Relaxed point defects in CuAl5Mo2 (P42/nnm)

Each is one defect in a periodic cell, named by the atoms that it adds and removes. Nearby atoms may have rearranged, and its site needn't be the most stable one. Unless it was free, the lattice is the bulk crystal's, which may come from another functional.

One interstitial H atom (Al10Cu2HMo4), relaxed in r2SCAN with the lattice free:
17
Lattice="5.2609 -0.0083 0.0031 -0.0052 0.0052 -8.4287 5.263 5.2422 16.8574" pbc="T T T"
Al 2.636 -0.001 -4.214
Al 1.338 1.335 -2.143
Mo 3.964 1.289 -2.099
Al 2.711 0.021 0.027
Cu 5.215 0.038 0.041
Al 5.233 2.543 0.027
Al 2.647 2.607 0.02
Mo 1.324 1.31 2.099
Al 3.947 1.306 2.181
Cu 2.634 2.62 4.223
Al 5.26 2.612 4.215
Al 3.924 3.911 6.285
Mo 6.564 3.942 6.337
H 6.379 4.127 8.079
Mo 3.949 3.924 10.528
Al 6.587 3.919 10.607
Al 5.266 5.24 12.641
